Relaxed structures: Ge/In0.0625Al0.8125Ga0.125As0.1875P0.8125 on Ge(110)

Each layer is strained to the substrate's lattice, and an alloy is one quasirandom cell.

Bulk In0.0625Al0.8125Ga0.125As0.1875P0.8125, strained in its (110) plane (13 Al, 3 As, 2 Ga, 1 In and 13 P atoms), relaxed in r2SCAN+rVV10:
32
Lattice="7.9903 0 0 0 11.3 0 0 0 7.7142" pbc="T T T"
Al 7.988 5.604 0.923
P 1.913 9.81 0.949
Al 0.045 11.289 0.919
In 3.957 0.02 0.957
P 2.009 4.252 0.95
P 5.981 4.251 0.95
Ga 3.996 5.651 0.954
As 6.078 9.816 0.958
As 0.006 1.439 2.897
Al 2.028 2.881 2.913
Al 5.964 2.874 2.906
As 0.005 7.043 2.91
P 3.984 7.061 2.903
Al 2.022 8.472 2.911
P 3.992 1.521 2.994
Al 5.961 8.431 2.954
Al 3.995 0.007 4.832
P 2 4.274 4.837
P 5.99 4.272 4.836
Al 3.99 5.638 4.83
P 2.016 9.901 4.835
P 5.976 9.898 4.835
Al 0.004 5.592 4.861
Al 0.002 11.254 4.86
P 3.992 1.522 6.65
P 0.01 1.438 6.739
Al 1.997 2.837 6.73
Al 5.998 2.83 6.737
P 0.007 7.038 6.731
P 3.985 7.061 6.738
Al 1.99 8.429 6.73
Ga 5.995 8.393 6.697

A superlattice of the two layers (26 Al, 6 As, 4 Ga, 64 Ge, 2 In and 26 P atoms), relaxed in r2SCAN:
128
Lattice="7.9903 0 0 0 11.3 0 0 0 31.409" pbc="T T T"
Ge 1.992 4.265 0.921
Ge 5.997 4.265 0.92
Ge 1.995 9.912 0.924
Ge 5.994 9.921 0.948
Ge 3.989 0.042 1.001
Ge 0.004 0.05 0.988
Ge -0.001 5.704 0.991
Ge 3.995 5.693 0.977
Ge 3.992 7.167 2.95
Ge 3.996 1.525 2.959
Ge 7.988 1.525 2.957
Ge 1.997 2.945 2.977
Ge 5.992 2.948 2.978
Ge 0.003 7.169 2.961
Ge 1.997 8.592 2.98
Ge 5.993 8.582 2.987
Ge 0 0.102 4.957
Ge 3.995 0.104 4.955
Ge 1.997 4.335 4.985
Ge 5.992 4.337 4.987
Ge 0.001 5.749 4.957
Ge 3.994 5.751 4.956
Ge 1.998 9.987 4.986
Ge 5.991 9.986 4.985
Ge 0 1.514 6.962
Ge 3.995 1.517 6.953
Ge 1.997 2.93 6.985
Ge 5.993 2.93 6.987
Ge 0.001 7.16 6.958
Ge 3.994 7.159 6.963
Ge 1.997 8.575 6.987
Ge 5.993 8.573 6.98
Ge 3.996 0.102 8.943
Ge 0 0.101 8.961
Ge 1.997 4.336 8.991
Ge 5.993 4.338 8.994
Ge 0.001 5.754 8.96
Ge 3.995 5.753 8.971
Ge 2 9.99 8.987
Ge 5.991 9.99 8.974
Ge 3.997 1.501 10.941
Ge 7.989 7.184 10.943
Ge 7.989 1.505 10.963
Ge 1.999 2.915 10.989
Ge 5.992 2.92 10.997
Ge 3.997 7.168 10.97
Ge 2.001 8.588 10.999
Ge 5.99 8.592 10.981
Ge 3.996 0.112 12.946
Ge 0.004 5.776 12.924
Ge 0 0.127 12.98
Ge 1.985 4.359 12.971
Ge 6.007 4.357 12.99
Ge 3.992 5.755 12.968
Ge 1.993 9.996 13.017
Ge 5.998 9.993 12.997
Ge 3.989 1.552 14.906
Ge 6.009 8.46 14.921
Ge 0.014 1.453 15.036
Ge 1.979 2.928 14.96
Ge 6.017 2.909 14.977
Ge 0.004 7.035 15
Ge 3.988 7.082 15.016
Ge 1.976 8.492 14.977
In 3.95 11.284 16.94
P 2.019 4.189 16.982
P 5.973 4.187 16.986
Al 0 5.513 16.954
Ga 3.996 5.597 16.965
P 1.927 9.742 16.988
As 6.064 9.76 16.987
Al 0.052 11.199 16.959
As 0.008 1.35 18.931
Al 2.035 2.771 18.919
Al 5.96 2.763 18.914
As 0.006 6.951 18.938
P 3.986 6.966 18.941
Al 2.028 8.361 18.922
P 3.993 1.423 19.026
Al 5.957 8.325 18.959
P 2.001 4.182 20.832
P 5.99 4.179 20.832
Al 3.991 5.541 20.847
P 2.014 9.81 20.831
P 5.979 9.808 20.829
Al 0.004 5.496 20.879
Al 0.003 11.159 20.878
Al 3.995 11.21 20.851
P 0.009 1.346 22.749
P 3.992 1.425 22.67
Al 1.997 2.741 22.723
Al 5.997 2.733 22.728
P 0.007 6.947 22.743
P 3.985 6.972 22.744
Al 1.989 8.337 22.721
Ga 5.995 8.302 22.69
P 2.009 4.161 24.648
P 5.98 4.159 24.646
Al 7.988 5.508 24.644
P 1.911 9.719 24.647
Al 0.045 11.198 24.638
Ga 3.996 5.556 24.662
As 6.08 9.723 24.667
In 3.958 11.227 24.698
As 0.007 1.358 26.61
Al 2.027 2.798 26.608
Al 5.963 2.785 26.596
As 0.006 6.938 26.64
P 3.983 6.965 26.61
Al 2.02 8.368 26.592
P 3.989 1.442 26.737
Al 5.961 8.327 26.653
P 2.007 4.177 28.532
P 5.981 4.173 28.518
Al 3.993 5.542 28.534
P 2.015 9.81 28.486
P 5.975 9.808 28.507
Al 7.989 11.137 28.546
Al 7.989 5.489 28.599
Al 3.996 11.193 28.551
P 3.995 1.349 30.434
P 7.989 1.344 30.403
Al 2 2.711 30.403
Al 5.988 2.714 30.399
P 4 7.017 30.411
P 7.985 7.019 30.426
Al 2.002 8.376 30.393
Ga 5.988 8.402 30.441
